Relaxed structures: I4/mcm TiSb2(112) on P42/mnm ZnF2(101)

1 cell of TiSb2(112) on 2 of ZnF2(101), with [11-1] along [10-1]; the film is strained by +1.8% and −0.8% in the plane and −0.3% along its normal. The learned potential PET-MAD placed the film on the substrate, for up to three pairs of terminations. DFT then relaxed up to 6 Å on each side of the interface, with the rest of the substrate held and the rest of the film rigid, and the same atoms of each slab alone.

The interface (56 F, 20 Sb, 10 Ti and 28 Zn atoms), relaxed in r2SCAN+rVV10:
114
Lattice="0 5.6338 0 -9.3659 0 0 0 0 44.8" pbc="T T F"
F -8.426 0.797 7.302
F -3.743 0.797 7.302
F -7.968 3.614 7.3
F -3.285 3.614 7.3
Zn -7.171 2.051 8.086
Zn -2.488 2.051 8.086
Zn -9.223 4.866 8.089
Zn -4.54 4.866 8.089
F -6.097 0.369 8.759
F -1.415 0.369 8.759
F -5.611 3.182 8.759
F -0.928 3.182 8.759
F -7.942 1.882 9.93
F -3.259 1.882 9.93
F -8.449 4.696 9.931
F -3.766 4.696 9.931
Zn -6.991 0.238 10.626
Zn -2.308 0.238 10.626
Zn -4.719 3.054 10.627
Zn -0.036 3.054 10.627
F -5.601 1.421 11.421
F -0.918 1.421 11.421
F -6.107 4.24 11.42
F -1.424 4.24 11.42
F -7.948 0.152 12.451
F -3.265 0.152 12.451
F -8.443 2.969 12.451
F -3.76 2.969 12.451
Zn -4.683 1.331 13.239
Zn 0 1.331 13.239
Zn -7.024 4.148 13.239
Zn -2.341 4.148 13.239
F -6.101 2.51 14.027
F -1.418 2.51 14.027
F -5.606 5.327 14.027
F -0.923 5.327 14.027
F -8.443 1.228 15.054
F -3.76 1.228 15.054
F -7.948 4.045 15.054
F -3.265 4.045 15.054
Zn -7.024 2.407 15.842
Zn -2.341 2.407 15.842
Zn -4.683 5.224 15.842
Zn 0 5.224 15.842
F -6.101 0.769 16.631
F -1.418 0.769 16.631
F -5.606 3.585 16.631
F -0.923 3.585 16.631
F -7.948 2.304 17.657
F -3.265 2.304 17.657
F -8.443 5.121 17.657
F -3.76 5.121 17.657
Zn -7.024 0.665 18.446
Zn -2.341 0.665 18.446
Zn -4.683 3.482 18.446
Zn 0 3.482 18.446
F -5.606 1.844 19.234
F -0.923 1.844 19.234
F -6.101 4.661 19.234
F -1.418 4.661 19.234
F -3.771 3.437 20.244
F -7.98 0.603 20.254
F -3.211 0.562 20.314
F -8.503 3.421 20.292
Zn -4.605 1.781 21.003
Zn -7.037 4.615 20.998
Zn -0.028 1.789 21.118
Zn -2.274 4.515 21.064
F -1.608 2.79 21.744
F -6.093 2.945 21.669
F -5.634 0.216 21.821
F -0.864 0.088 21.912
F -7.843 4.426 22.822
F -8.306 1.61 22.889
F -3.204 4.633 22.902
F -3.986 1.855 22.973
Zn -6.869 2.782 23.483
Zn -4.705 0.088 23.582
Zn -9.363 5.387 23.642
Zn -2.6 2.99 23.973
F -0.776 3.575 24.024
F -5.546 4.075 24.137
F -2.497 1.058 24.834
F -6.014 1.344 24.762
Sb -9.007 5.626 26.164
Sb -2.971 3.946 26.592
Ti -2.123 1.179 26.744
Ti -6.605 1.314 26.729
Sb -5.839 4.141 26.915
Sb -9.031 2.852 27.252
Sb -4.365 1.268 28.457
Sb -1.126 0.001 29.239
Ti -1.972 2.842 29.209
Ti -6.746 2.792 29.267
Sb -7.621 5.616 29.264
Sb -4.377 4.378 29.924
Sb -9.043 2.774 30.972
Sb -5.783 1.5 31.681
Sb -2.91 1.526 31.69
Ti -6.692 4.332 31.691
Ti -1.996 4.336 31.688
Sb -9.027 0.28 32.436
Sb -4.343 4.298 33.422
Ti -6.702 0.251 34.133
Ti -1.99 0.253 34.13
Sb -7.596 3.092 34.158
Sb -1.095 3.096 34.155
Sb -4.346 1.779 34.883
Sb -9.029 0.115 36.019
Ti -6.642 1.764 36.469
Ti -2.05 1.762 36.468
Sb -5.806 4.662 36.725
Sb -2.892 4.654 36.715
Sb -9.03 2.762 37.374

The strained slab of I4/mcm TiSb2(112) alone (20 Sb and 10 Ti atoms), relaxed in r2SCAN+rVV10:
30
Lattice="0 5.6338 0 -9.3659 0 0 0 0 25.6" pbc="T T F"
Sb -8.968 0.37 7.208
Sb -5.732 4.16 7.729
Sb -2.837 4.163 7.731
Ti -6.56 1.474 8.007
Ti -2.009 1.476 8.006
Sb -8.967 3.103 8.475
Sb -4.285 1.45 9.602
Sb -7.537 0.174 10.348
Sb -1.035 0.177 10.35
Ti -6.643 3.013 10.353
Ti -1.927 3.014 10.353
Sb -4.286 4.576 11.054
Sb -8.968 2.963 12.074
Sb -5.724 1.69 12.791
Sb -2.851 1.716 12.8
Ti -6.633 4.522 12.801
Ti -1.936 4.526 12.798
Sb -8.968 0.47 13.546
Sb -4.284 4.488 14.532
Ti -6.642 0.441 15.244
Ti -1.93 0.443 15.241
Sb -7.536 3.282 15.268
Sb -1.035 3.286 15.266
Sb -4.286 1.969 15.993
Sb -8.97 0.305 17.129
Ti -6.582 1.954 17.58
Ti -1.99 1.952 17.579
Sb -2.833 4.844 17.825
Sb -5.746 4.852 17.835
Sb -8.971 2.952 18.484

The interface (56 F, 20 Sb, 10 Ti and 28 Zn atoms), relaxed in r2SCAN+rVV10:
114
Lattice="0 5.6338 0 -9.3659 0 0 0 0 43.2" pbc="T T F"
F -8.426 0.797 6.692
F -3.743 0.797 6.692
F -7.968 3.614 6.69
F -3.285 3.614 6.69
Zn -7.171 2.051 7.476
Zn -2.488 2.051 7.476
Zn -9.223 4.866 7.479
Zn -4.54 4.866 7.479
F -6.097 0.369 8.149
F -1.415 0.369 8.149
F -5.611 3.182 8.149
F -0.928 3.182 8.149
F -7.942 1.882 9.321
F -3.259 1.882 9.321
F -8.449 4.696 9.321
F -3.766 4.696 9.321
Zn -6.991 0.238 10.016
Zn -2.308 0.238 10.016
Zn -4.719 3.054 10.017
Zn -0.036 3.054 10.017
F -5.601 1.421 10.811
F -0.918 1.421 10.811
F -6.107 4.24 10.81
F -1.424 4.24 10.81
F -7.948 0.152 11.841
F -3.265 0.152 11.841
F -8.443 2.969 11.841
F -3.76 2.969 11.841
Zn -4.683 1.331 12.629
Zn 0 1.331 12.629
Zn -7.024 4.148 12.629
Zn -2.341 4.148 12.629
F -6.101 2.51 13.418
F -1.418 2.51 13.418
F -5.606 5.327 13.418
F -0.923 5.327 13.418
F -8.443 1.228 14.444
F -3.76 1.228 14.444
F -7.948 4.045 14.444
F -3.265 4.045 14.444
Zn -7.024 2.407 15.233
Zn -2.341 2.407 15.233
Zn -4.683 5.224 15.233
Zn 0 5.224 15.233
F -6.101 0.769 16.021
F -1.418 0.769 16.021
F -5.606 3.585 16.021
F -0.923 3.585 16.021
F -7.948 2.304 17.048
F -3.265 2.304 17.048
F -8.443 5.121 17.048
F -3.76 5.121 17.048
Zn -7.024 0.665 17.836
Zn -2.341 0.665 17.836
Zn -4.683 3.482 17.836
Zn 0 3.482 17.836
F -5.606 1.844 18.624
F -0.923 1.844 18.624
F -6.101 4.661 18.624
F -1.418 4.661 18.624
F -3.755 3.376 19.646
F -7.926 0.591 19.655
F -3.22 0.582 19.671
F -8.463 3.383 19.662
Zn -4.701 1.727 20.41
Zn -0.035 1.712 20.426
Zn -7.069 4.57 20.449
Zn -2.306 4.56 20.434
F -5.57 0.04 21.178
F -0.786 0.001 21.22
F -6.107 2.944 21.235
F -1.446 2.889 21.228
F -3.212 4.461 22.219
F -3.922 1.652 22.255
F -8.535 1.755 22.254
F -7.904 4.506 22.324
Zn -2.424 2.73 22.989
Zn -7.008 2.758 22.999
Zn -4.731 5.581 23.038
Zn -9.338 0.131 23.141
F -1.719 1.033 23.511
F -6.196 1.121 23.641
F -1.464 3.664 24.47
F -7.636 3.341 24.761
Sb -4.557 3.767 25.04
Sb -9.104 0.073 25.753
Ti -2.054 4.056 26.322
Sb -3.019 1.134 26.542
Ti -6.932 4.022 26.475
Sb -5.944 1.092 26.661
Sb -9.222 2.441 27.294
Sb -4.512 4.024 28.226
Sb -1.293 5.366 28.934
Ti -6.875 2.526 29.005
Ti -2.184 2.534 28.988
Sb -7.781 5.352 28.98
Sb -4.539 0.967 29.726
Sb -9.212 2.571 30.686
Ti -6.886 0.997 31.438
Ti -2.189 0.993 31.435
Sb -5.976 3.828 31.428
Sb -3.104 3.802 31.437
Sb -9.221 5.053 32.167
Sb -4.537 1.045 33.156
Sb -7.796 2.212 33.943
Sb -1.282 2.206 33.941
Ti -6.899 5.066 33.881
Ti -2.18 5.063 33.879
Sb -4.541 3.579 34.594
Sb -9.227 4.786 35.704
Ti -6.816 3.646 36.173
Ti -2.268 3.639 36.17
Sb -6.045 0.746 36.483
Sb -3.038 0.743 36.477

The strained slab of I4/mcm TiSb2(112) alone (20 Sb and 10 Ti atoms), relaxed in r2SCAN+rVV10:
30
Lattice="0 5.6338 0 -9.3659 0 0 0 0 25.6" pbc="T T F"
Sb -4.552 3.232 6.945
Sb -9.235 4.915 7.741
Sb -6.004 1.085 8.572
Sb -3.1 1.084 8.574
Ti -6.763 3.884 8.642
Ti -2.342 3.885 8.643
Sb -9.235 2.298 9.056
Sb -4.552 3.944 10.381
Sb -7.802 5.24 11.017
Sb -1.307 5.238 11.02
Ti -6.915 2.396 11.069
Ti -2.189 2.396 11.072
Sb -4.555 0.847 11.817
Sb -9.23 2.462 12.769
Ti -6.904 0.888 13.521
Ti -2.207 0.884 13.518
Sb -5.994 3.72 13.511
Sb -3.121 3.694 13.52
Sb -9.239 4.944 14.25
Sb -4.555 0.937 15.239
Sb -7.814 2.103 16.026
Sb -1.3 2.098 16.024
Ti -6.917 4.958 15.964
Ti -2.198 4.955 15.962
Sb -4.559 3.47 16.677
Sb -9.245 4.678 17.788
Ti -6.833 3.538 18.256
Ti -2.286 3.531 18.253
Sb -6.063 0.638 18.566
Sb -3.056 0.635 18.561

The interface (56 F, 20 Sb, 10 Ti and 28 Zn atoms), relaxed in r2SCAN+rVV10:
114
Lattice="0 5.6338 0 -9.3659 0 0 0 0 44.8" pbc="T T F"
F -8.426 0.797 6.714
F -3.743 0.797 6.714
F -7.968 3.614 6.712
F -3.285 3.614 6.712
Zn -7.171 2.051 7.498
Zn -2.488 2.051 7.498
Zn -9.223 4.866 7.501
Zn -4.54 4.866 7.501
F -6.097 0.369 8.171
F -1.415 0.369 8.171
F -5.611 3.182 8.171
F -0.928 3.182 8.171
F -7.942 1.882 9.342
F -3.259 1.882 9.342
F -8.449 4.696 9.343
F -3.766 4.696 9.343
Zn -6.991 0.238 10.038
Zn -2.308 0.238 10.038
Zn -4.719 3.054 10.039
Zn -0.036 3.054 10.039
F -5.601 1.421 10.833
F -0.918 1.421 10.833
F -6.107 4.24 10.832
F -1.424 4.24 10.832
F -7.948 0.152 11.863
F -3.265 0.152 11.863
F -8.443 2.969 11.863
F -3.76 2.969 11.863
Zn -4.683 1.331 12.651
Zn 0 1.331 12.651
Zn -7.024 4.148 12.651
Zn -2.341 4.148 12.651
F -6.101 2.51 13.439
F -1.418 2.51 13.439
F -5.606 5.327 13.439
F -0.923 5.327 13.439
F -8.443 1.228 14.466
F -3.76 1.228 14.466
F -7.948 4.045 14.466
F -3.265 4.045 14.466
Zn -7.024 2.407 15.254
Zn -2.341 2.407 15.254
Zn -4.683 5.224 15.254
Zn 0 5.224 15.254
F -6.101 0.769 16.043
F -1.418 0.769 16.043
F -5.606 3.585 16.043
F -0.923 3.585 16.043
F -7.948 2.304 17.07
F -3.265 2.304 17.07
F -8.443 5.121 17.07
F -3.76 5.121 17.07
Zn -7.024 0.665 17.858
Zn -2.341 0.665 17.858
Zn -4.683 3.482 17.858
Zn 0 3.482 17.858
F -5.606 1.844 18.646
F -0.923 1.844 18.646
F -6.101 4.661 18.646
F -1.418 4.661 18.646
F -7.937 0.572 19.676
F -3.227 0.59 19.698
F -8.471 3.392 19.681
F -3.765 3.411 19.685
Zn -4.697 1.756 20.433
Zn -9.339 1.734 20.479
Zn -7.079 4.555 20.486
Zn -2.326 4.585 20.469
F -5.594 0.065 21.147
F -0.812 0.036 21.233
F -6.166 2.898 21.176
F -1.437 2.902 21.181
F -8.449 1.705 22.328
F -3.896 1.671 22.275
F -3.178 4.475 22.349
F -7.922 4.456 22.394
Zn -2.347 2.734 22.954
Zn -4.792 5.579 22.979
Zn -0.043 0.024 23.129
Zn -6.867 2.761 23.081
F -1.743 1.049 23.584
F -5.418 3.923 23.704
F -6.063 1.156 23.8
F -0.911 3.812 23.912
Sb -9.124 0.905 25.684
Ti -0.017 3.724 25.758
Sb -6.907 4.714 26.257
Sb -2.381 3.635 27.239
Sb -5.565 2.138 28.061
Ti -4.783 5.031 28.077
Ti -9.33 5.035 28.156
Sb -8.443 2.291 28.29
Sb -2.404 0.972 28.639
Sb -7.059 4.984 29.864
Sb -3.861 3.678 30.54
Ti -4.717 0.874 30.59
Ti -0.097 0.888 30.573
Sb -0.996 3.708 30.568
Sb -7.094 2.435 31.328
Sb -2.415 0.81 32.278
Ti -4.789 2.409 33.025
Ti -0.059 2.388 33.03
Sb -8.53 5.211 33.005
Sb -5.676 5.241 33.056
Sb -2.449 3.943 33.723
Sb -7.098 2.319 34.934
Sb -1.063 1.105 35.416
Ti -0.154 3.932 35.394
Sb -3.931 1.153 35.535
Ti -4.727 3.933 35.478
Sb -7.107 5.276 36.345
Sb -2.563 4.146 37.308
Ti -0.163 5.275 37.672
Sb -0.194 2.502 38.03

The strained slab of I4/mcm TiSb2(112) alone (20 Sb and 10 Ti atoms), relaxed in r2SCAN+rVV10:
30
Lattice="0 5.6338 0 -9.3659 0 0 0 0 25.6" pbc="T T F"
Sb -0.022 0.825 6.566
Ti -9.355 3.723 6.901
Sb -6.956 4.865 7.233
Sb -2.416 3.719 8.253
Sb -5.596 2.235 9.091
Ti -4.822 5.116 9.088
Sb -8.471 2.283 9.213
Ti -9.341 5.07 9.19
Sb -2.429 1.033 9.647
Sb -7.078 5.031 10.884
Sb -3.88 3.742 11.548
Ti -4.744 0.939 11.599
Ti -0.111 0.958 11.579
Sb -1.01 3.768 11.568
Sb -7.109 2.501 12.334
Sb -2.437 0.88 13.286
Ti -4.811 2.479 14.033
Ti -0.08 2.458 14.037
Sb -8.552 5.28 14.012
Sb -5.698 5.311 14.064
Sb -2.47 4.012 14.73
Sb -7.12 2.388 15.941
Sb -1.085 1.175 16.423
Ti -0.176 4.002 16.401
Sb -3.952 1.223 16.543
Ti -4.749 4.002 16.485
Sb -7.129 5.346 17.352
Sb -2.585 4.215 18.315
Ti -0.185 5.344 18.679
Sb -0.216 2.571 19.037
